Relaxed structures: amorphous Si45Y35B20 oxide

A learned potential made each cell by melting and quenching, and DFT then relaxed it at 0 K.

A cell of the glass, with its volume free (B7O64Si17Y13), relaxed in r2SCAN+rVV10:
101
Lattice="10.8895 0 0 0 10.8895 0 0 0 10.8895" pbc="T T T"
O 3.174 0.974 0.248
O 7.827 8.393 0.295
O 9.987 9.894 0.351
O 0.716 5.845 0.517
O 5.633 2.211 0.637
O 7.702 3.819 0.598
Y 1.834 10.062 0.609
Y 5.387 8.697 1.107
Si 9.132 8.783 1.192
O 10.066 7.562 1.582
Si 0.587 6.786 1.78
O 1.726 7.991 1.759
Y 1.09 2.784 1.933
O 9.987 3.56 1.958
Si 8.449 3.939 2.043
O 2.711 4.097 2.192
O 5.35 4.524 2.291
O 3.481 9.488 2.262
O 0.949 0.22 2.409
O 7.973 5.477 2.473
O 6.1 7.195 2.534
O 8.46 9.283 2.595
B 2.803 8.337 2.664
Si 6.384 5.633 2.829
O 6.231 10.066 2.765
B 7.546 10.377 2.797
O 4.099 2.032 2.897
Si 4.069 3.642 2.88
O 0.709 5.81 3.038
O 8.117 0.659 3.059
O 7.593 3.137 3.172
B 0.48 10.557 3.544
O 3.106 7.574 3.681
O 0.405 9.204 3.832
Y 4.538 0.294 3.966
Si 7.688 1.853 4.138
O 1.233 2.529 4.265
B 0.673 6.091 4.385
O 4.121 4.112 4.497
O 6.301 5.642 4.488
Y 7.294 7.941 4.517
O 0.024 0.449 4.612
O 10.475 6.919 4.724
O 6.255 1.492 4.831
B 0.805 1.527 5.016
O 8.835 1.951 5.225
Si 0.023 8.399 5.218
O 1.613 5.741 5.258
O 5.368 8.926 5.327
O 2.867 10.186 5.268
Si 5.193 4.919 5.454
O 7.446 9.981 5.48
Y 3.258 7.867 5.784
Y 2.225 3.787 5.984
B 6.205 9.79 6.019
O 3.826 1.526 6.051
O 9.674 8.946 6.067
O 1.282 1.316 6.345
O 4.301 5.989 6.267
Y 9.206 0.204 6.388
Si 2.714 0.399 6.434
O 1.143 8.271 6.394
O 7.381 7.251 6.473
O 5.78 3.972 6.595
O 0.234 3.8 6.866
Y 5.822 1.905 7.132
O 5.79 10.459 7.131
O 9.352 5.868 7.471
O 8.013 1.421 7.725
Si 7.835 6.483 7.774
Si 10.278 4.572 7.939
O 3.13 3.667 7.984
O 2.76 10.791 7.965
O 3.544 7.855 8.149
Y 10.528 8.089 8.11
Y 4.665 5.273 8.471
O 6.811 5.586 8.525
O 9.945 10.215 8.551
O 9.396 3.534 8.826
Y 4.692 9.782 8.841
O 0.402 5.465 8.907
O 8.353 7.667 8.946
Si 8.368 2.303 9.024
O 4.653 1.335 9.136
Y 2.402 1.97 9.16
O 6.872 2.85 9.332
Si 2.689 7.699 9.525
O 1.2 8.323 9.611
O 6.089 8.169 9.691
O 2.737 6.066 9.822
B 7.406 8.063 9.885
Si 10.105 0.103 9.968
O 8.996 1.278 10.143
O 0.713 0.672 10.184
Si 1.399 5.117 10.162
O 5.166 4.539 10.414
O 1.552 3.557 10.485
O 3.513 8.637 10.584
Si 4.774 1.097 10.774
Si 6.3 3.496 10.754
O 5.482 10.542 10.85

A cell of the glass, with its volume free (B7O62Si16Y13), relaxed in r2SCAN+rVV10:
98
Lattice="10.6546 0 0 0 10.6546 0 0 0 10.6546" pbc="T T T"
O 2.388 10.427 0.015
Si 2.574 8.763 0.081
Y 5.202 3.156 0.151
O 9.147 5.968 0.196
O 9.88 2.473 0.258
Y 1.317 3.553 0.277
O 7.134 7.756 0.508
O 3.446 4.501 0.809
B 9.303 5.689 1.54
Y 8.158 2.807 1.585
O 2.02 8.608 1.641
O 6.98 10.449 1.575
O 4.612 10.457 1.643
B 3.894 5.281 1.796
Si 7.782 7.879 1.92
O 5.933 2.2 2.047
O 9.754 4.521 2.044
B 8.293 10.473 2.025
O 8.823 9.17 2.203
O 8.939 0.919 2.338
O 1.855 2.392 2.268
O 5.133 4.924 2.324
Y 2.58 0.19 2.399
O 3.268 6.348 2.364
O 8.879 6.723 2.402
Si 5.73 0.639 2.529
Si 2.388 7.569 2.862
O 6.647 7.931 3.089
O 7.428 4.308 3.311
O 4.281 1.097 3.628
O 1.079 7.108 3.606
Si 1.428 2.945 3.716
Si 5.942 4.699 3.702
O 0.864 10.315 3.741
O 6.594 0.252 3.923
O 3.23 8.532 3.909
O 1.071 4.445 4.053
Y 9.923 8.25 4.122
O 0.041 2.162 4.175
Y 9.334 4.18 4.477
O 5.172 3.527 4.638
Si 0.002 0.592 4.725
O 5.958 6.013 4.69
Si 6.507 7.565 4.654
Si 4.201 2.169 4.83
O 2.579 2.499 4.83
O 9.161 10.542 4.815
O 8.061 2.301 4.907
Si 7.74 0.723 4.962
O 9.751 6.184 5.18
O 7.851 7.934 5.437
O 5.35 8.491 5.383
Si 3.716 8.353 5.463
Y 1.162 5.998 5.663
O 3.37 6.815 5.979
O 0.306 8.351 5.968
O 0.543 0.748 6.241
O 4.607 1.67 6.291
O 7.103 0.582 6.443
O 3.249 9.416 6.543
Y 6.618 2.887 6.581
O 8.162 4.486 6.561
O 10.467 3.949 6.667
O 2.908 4.486 6.869
Y 1.666 2.542 7.087
Y 9.079 7.109 7.121
B 9.302 4.312 7.324
Si 3.719 5.808 7.306
Y 5.421 10.148 7.281
O 5.324 5.752 7.635
Y 0.91 9.612 7.569
O 0.564 6.588 7.813
O 9.389 8.975 8.132
O 2.276 0.703 8.203
B 6.059 6.818 8.232
O 5.686 8.09 8.218
O 8.439 2.335 8.558
O 6.064 2.655 8.643
O 9.251 4.843 8.619
O 3.043 6.422 8.62
O 7.344 6.442 8.713
B 8.771 10.011 8.788
O 0.542 2.606 8.908
O 7.458 10.15 9.006
Si 1.493 6.576 9.128
O 4.621 0.15 9.227
O 9.825 0.282 9.189
B 7.216 2.205 9.255
Si 9.82 1.907 9.41
Si 3.158 0.757 9.535
O 1.487 8.195 9.639
Si 8.125 5.377 9.737
O 3.196 2.231 10.2
O 1.16 5.556 10.281
O 7.136 1.811 10.524
O 7.115 4.429 10.54
Y 5.88 9.392 10.526
O 4.024 8.22 10.597

A cell of the glass, with its volume free (B8O62Si16Y12), relaxed in r2SCAN+rVV10:
98
Lattice="10.7303 0 0 0 10.7303 0 0 0 10.7303" pbc="T T T"
O 8.897 3.872 0.128
Y 2.227 9.554 0.171
B 7.995 2.893 0.408
O 5.801 4.905 0.445
Si 7.933 7.898 0.384
O 3.923 0.398 0.531
Y 4.714 2.999 0.598
O 8.456 6.354 0.581
B 0.648 7.116 0.779
O 9.136 8.935 0.781
O 0.234 5.958 1.267
O 1.62 3.719 1.358
O 6.692 8.064 1.443
O 1.094 8.184 1.536
O 8.184 2.474 1.709
Y 5.491 9.874 1.82
O 3.892 8.482 1.866
Y 5.234 6.431 1.97
O 5.814 1.541 2.221
Y 10.226 4.104 2.17
O 3.064 5.941 2.202
Si 9.266 9.753 2.158
O 7.871 10.672 2.211
O 10.619 10.619 2.27
O 3.829 3.472 2.547
Si 2.533 4.457 2.547
Si 7.379 1.437 2.702
O 2.236 1.071 2.912
Si 0.715 0.839 3.336
Y 2.271 7.772 3.316
O 9.167 8.741 3.382
O 10.49 2.142 3.47
O 1.417 4.444 3.694
O 8.918 4.54 3.769
O 5.664 5.427 3.779
Y 4.121 1.694 3.894
O 5.411 10.406 4.151
O 7.647 1.619 4.262
O 0.337 7.177 4.515
Si 9.663 7.945 4.69
O 3.195 9.609 4.66
O 5 8.056 4.833
O 0.801 10.686 4.776
O 2.857 6.484 5.039
O 8.413 6.925 5.002
O 5.066 3.137 5.143
Si 8.538 5.336 5.137
B 4.717 9.502 5.087
Si 5.702 4.6 5.157
Y 9.42 2.667 5.35
Si 2.164 10.417 5.625
O 7.24 4.541 5.721
Si 4.195 6.985 5.738
Y 1.124 5.194 5.757
O 2.83 1.205 5.867
O 9.694 9.023 5.884
Y 6.86 0.281 6.036
O 0.722 2.829 6.062
O 9.724 4.858 6.128
O 4.983 5.659 6.296
O 4.98 9.889 6.447
O 8.969 0.936 6.604
Si 2.085 2.408 6.783
O 2.862 3.814 6.881
O 2.058 9.5 6.966
O 3.743 7.66 7.203
O 7.502 9.113 7.19
Si 9.111 8.914 7.4
O 6.677 1.853 7.546
B 3.003 8.803 7.705
B 9.52 0.697 7.823
O 1.432 6.12 7.886
O 9.886 7.618 7.979
O 1.884 1.634 8.182
O 9.666 10.156 8.298
Y 3.53 5.268 8.351
Y 5.773 8.488 8.525
O 10.001 1.723 8.599
Si 0.194 6.678 8.767
Si 6.107 2.448 8.859
O 5.362 3.906 8.993
O 3.29 9.048 8.994
O 7.323 5.2 9.219
O 10.004 5.445 9.248
Si 0.726 1.627 9.334
O 5.186 6.349 9.328
O 4.843 1.539 9.458
O 7.54 8.078 9.601
B 5.984 5.223 9.729
O 0.785 3.088 10.056
Si 8.653 5.313 10.08
O 0.817 7.421 10.108
O 5.684 10.08 10.105
B 4.796 0.355 10.196
O 2.988 4.072 10.211
O 0.995 0.416 10.314
O 7.024 2.413 10.302
B 1.807 3.658 10.729

A cell of the glass, with its volume free (B7O64Si17Y13), relaxed in r2SCAN+rVV10:
101
Lattice="10.8377 0 0 0 10.8377 0 0 0 10.8377" pbc="T T T"
O 1.451 4.384 0.223
O 8.18 6.389 0.285
O 2.748 0.173 0.38
Y 2.298 7.602 0.697
O 0.086 0.281 1.033
Y 9.374 1.84 1.059
O 9.824 4.134 1.312
Si 6.853 10.338 1.307
Si 1.618 0.4 1.484
O 7.327 2.93 1.451
O 5.969 5.809 1.61
O 8.413 10.627 1.572
O 3.3 5.725 1.703
O 6.483 8.813 1.88
O 5.961 0.699 1.957
O 4.918 3.359 2.013
Y 10.141 9.171 1.967
Si 4.669 5.02 2.217
Y 8.047 5.175 2.169
O 1.941 1.669 2.413
Si 6.128 2.289 2.388
O 0.794 7.376 2.358
O 1.615 9.891 2.469
O 3.245 8.229 2.712
B 10.816 6.435 2.919
O 9.472 6.691 2.999
B 6.337 8.584 3.248
B 2.654 9.319 3.228
O 10.325 1.98 3.373
O 0.54 5.415 3.618
Si 1.081 1.994 3.776
O 4.594 5.26 3.814
O 6.601 2.263 3.93
Y 2.595 6.325 3.889
O 7.222 7.766 3.922
O 5.443 9.316 3.913
O 9.081 9.635 4.072
O 8.032 4.438 4.281
O 1.869 3.29 4.375
O 2.981 9.823 4.462
O 1.13 0.953 5.007
Si 8.229 8.579 4.952
Si 7.286 3.204 5.123
Si 4.323 9.101 5.083
Y 9.825 5.425 5.223
Y 9.782 0.698 5.315
O 4.017 7.557 5.383
O 9.306 7.653 5.773
O 8.452 2.406 5.93
Si 1.882 3.755 5.932
O 2.764 5.125 5.878
Y 5.179 5.585 5.902
O 0.874 7.114 5.881
O 6.154 3.713 6.116
O 7.4 9.346 6.116
O 0.096 9.752 6.229
O 4.892 10.028 6.308
O 0.361 4.106 6.426
O 6.983 6.58 6.487
Si 10.71 8.22 6.518
O 2.615 2.709 6.975
O 8.848 5.212 7.174
Si 6.227 9.677 7.184
Y 1.57 0.43 7.292
O 10.508 1.358 7.283
B 7.86 6.156 7.383
Y 2.178 6.479 7.603
Y 9.611 3.121 7.942
O 4.322 5.885 7.947
O 2.897 8.446 7.897
O 6.927 0.002 8.068
O 10.669 7.958 8.152
O 5.626 8.604 8.294
B 2.948 3.084 8.384
O 4.349 3.558 8.657
O 2.087 4.248 8.728
O 7.866 6.684 8.713
B 4.676 4.923 8.816
Si 4.064 8.92 8.859
O 3.893 10.536 8.909
O 0.898 10.238 9.029
O 2.636 1.89 9.147
O 9.077 9.766 9.347
Si 10.633 9.158 9.358
O 8.062 4.152 9.51
Si 7.767 10.721 9.466
Si 8.635 5.65 9.748
O 10.257 5.382 9.768
O 2.199 6.267 9.841
B 1.979 4.943 9.926
O 5.477 5.193 9.893
Si 3.588 0.87 9.996
O 8.003 1.392 9.976
O 10.444 2.739 10.084
Y 6.272 3.046 10.124
O 4.136 8.246 10.351
O 4.936 1.498 10.502
O 6.742 9.946 10.546
Y 6.154 7.222 10.561
Si 10.707 4.153 10.804
O 0.095 8.453 10.812

A cell of the glass, with its volume free (B7O62Si16Y13), relaxed in r2SCAN+rVV10:
98
Lattice="10.7477 0 0 0 10.7477 0 0 0 10.7477" pbc="T T T"
O 0.654 3.176 0.029
Si 10.3 7.511 0.24
Y 4.383 2.08 0.34
O 8.821 2.387 0.28
Si 10.364 1.962 0.486
Y 2.718 5.883 0.474
O 3.914 9.346 0.488
Si 7.479 3.311 0.579
Y 6.883 7.142 0.779
O 3.343 3.902 0.914
O 4.62 6.843 1.247
O 7.95 4.727 1.319
O 6.346 2.612 1.486
O 6.564 9.127 1.482
O 2.828 1.112 1.651
Si 3.9 8.218 1.694
O 10.469 7.268 1.84
Y 1.11 10.316 1.82
O 0.077 1.641 1.993
O 2.334 8.031 2.043
Y 1.733 3.141 2.274
O 1.491 5.377 2.299
O 5.09 0.427 2.553
Si 5.895 9.714 2.809
Si 8.211 5.179 2.874
Si 0.277 6.23 2.97
O 7.446 6.598 3.007
O 4.573 8.706 3.105
O 9.78 5.174 3.224
Si 3.556 0.89 3.271
O 8.264 1.395 3.442
O 10.676 9.62 3.444
O 3.468 2.544 3.516
O 2.49 10.461 3.637
Y 6.271 2.04 3.735
O 7.509 4.102 3.871
O 6.732 9.651 4.152
O 0.646 6.887 4.398
Y 2.405 8.299 4.398
O 1.229 3.748 4.502
O 5.401 3.907 4.739
O 4.446 0.814 4.86
Si 8.801 1.473 4.936
B 6.584 4.538 4.861
Si 10.06 9.538 4.894
Y 3.3 4.464 5.016
Y 7.028 7.68 5.002
O 10.002 2.553 5.104
B 0.082 3.609 5.183
O 3.446 6.575 5.198
O 9.104 8.269 5.228
O 9.432 0.109 5.557
O 6.933 5.451 5.762
O 7.481 1.771 5.865
O 0.591 9.23 5.965
O 10.502 4.561 6.204
Si 3.818 1.128 6.305
O 2.276 0.66 6.474
O 3.672 2.759 6.582
O 2.927 8.934 6.559
Y 10.287 6.996 6.674
O 5.734 7.884 6.866
Si 1.745 9.948 6.937
B 4.587 3.596 7.246
O 4.259 4.911 7.291
O 4.901 0.542 7.372
O 8.105 6.954 7.397
Y 3.646 7.074 7.432
O 5.798 3.165 7.617
Si 10.154 3.965 7.721
O 1.373 6.75 7.848
O 8.65 3.441 7.858
Si 6.865 7.816 8.015
Y 7.247 1.629 8.057
Y 6.988 4.982 8.084
O 0.549 2.913 8.184
O 7.377 9.367 8.262
O 9.8 8.813 8.392
B 8.699 9.614 8.44
O 1.214 10.127 8.449
O 10.31 5.369 8.544
B 4.888 0.09 8.698
O 9.103 0.123 8.866
B 0.896 5.938 8.93
O 4.218 9.665 8.906
O 1.919 4.866 9.26
O 6.304 6.927 9.256
O 2.914 2.317 9.42
Si 1.629 3.237 9.397
Si 10.629 10.115 9.391
O 5.627 0.812 9.567
O 3.401 7.597 9.665
O 6.847 3.702 9.907
B 3.831 8.841 9.944
O 0.698 6.609 10.243
O 0.183 0.679 10.406
O 8.788 7.307 10.579
O 0.041 9.093 10.736

A cell of the glass, with its volume free (B8O62Si16Y12), relaxed in r2SCAN+rVV10:
98
Lattice="10.9442 0 0 0 10.9442 0 0 0 10.9442" pbc="T T T"
O 8.663 3.688 0.223
B 8.636 7.708 0.302
Si 7.936 5.174 0.448
O 4.424 7.406 0.52
O 0.596 0.814 0.597
O 3.084 2.317 0.739
O 1.979 8.672 0.722
O 2.212 6.008 0.861
O 9.871 8.2 0.948
Si 3.018 7.397 1.225
Y 10.209 2.313 1.29
O 7.497 7.637 1.293
Si 6.371 0.298 1.394
O 5.291 1.534 1.511
O 0.498 3.953 1.576
O 5.664 9.832 1.617
Si 3.709 1.571 2.032
Si 1.264 5.276 1.972
O 4.878 4.341 2.124
O 7.813 5.359 2.09
Y 1.105 10.414 2.135
O 3.152 0.109 2.433
O 7.583 0.717 2.407
Si 10.258 7.691 2.425
B 7.697 6.92 2.507
O 0.306 6.434 2.559
O 3.146 7.709 2.813
O 10.774 1.262 3.228
O 2.35 4.941 3.173
O 8.902 7.317 3.244
Si 3.751 4.12 3.284
O 10.848 8.964 3.265
O 3.528 2.508 3.354
O 6.608 6.929 3.443
Y 4.516 9.472 3.553
Y 6.542 4.647 3.897
Si 7.039 1.023 3.959
O 5.665 0.249 4.229
O 7.03 2.606 4.193
O 4.406 4.813 4.595
O 8.255 0.298 4.828
Si 0.07 1.627 4.765
Y 3.055 6.741 4.855
O 2.691 9.268 4.922
O 1.255 2.72 5.021
Y 9.476 9.245 5.041
Si 6.547 7.359 5.077
O 5.024 7.885 5.063
O 0.665 0.222 5.446
O 7.585 8.492 5.473
O 9.779 2.072 5.736
O 1.284 5.922 5.658
O 6.773 5.917 5.83
Si 8.661 0.991 6.298
B 2.7 9.278 6.257
B 0.383 5.322 6.416
B 1.37 0.336 6.627
Si 1.604 3.001 6.578
O 10.014 5.714 6.564
O 10.367 8.113 6.65
O 3.182 3.321 6.868
O 3.291 8.211 6.892
O 7.365 1.556 6.997
B 9.675 6.964 6.987
O 9.353 10.677 7.027
O 2.169 10.284 7.066
O 0.701 4.166 7.178
O 1.331 1.542 7.353
Y 5.457 2.005 7.673
O 3.316 5.903 7.661
O 8.654 7.143 7.875
O 5.291 4.161 8.02
Si 3.676 4.391 8.049
Y 7.06 5.671 8.18
Si 3.782 7.386 8.213
O 8.483 4.069 8.517
O 5.337 7.293 8.62
Y 9.488 9.123 8.591
O 3.774 1.191 8.79
O 4.936 10.079 9.287
B 3.873 10.869 9.313
O 2.757 7.895 9.35
O 3.147 3.871 9.479
O 0.422 9.243 9.5
Si 9.173 3.161 9.596
O 8.563 1.602 9.724
O 6.228 2.205 9.754
Y 1.785 1.873 9.942
O 10.736 2.88 9.861
Si 1.884 9.059 10.042
O 2.646 10.526 9.962
B 7.258 1.382 10.078
O 8.148 8.561 10.189
O 6.538 5.117 10.565
Y 5.95 8.585 10.601
O 8.889 6.314 10.774
O 7.042 0.265 10.864
Y 4.877 3.674 10.934
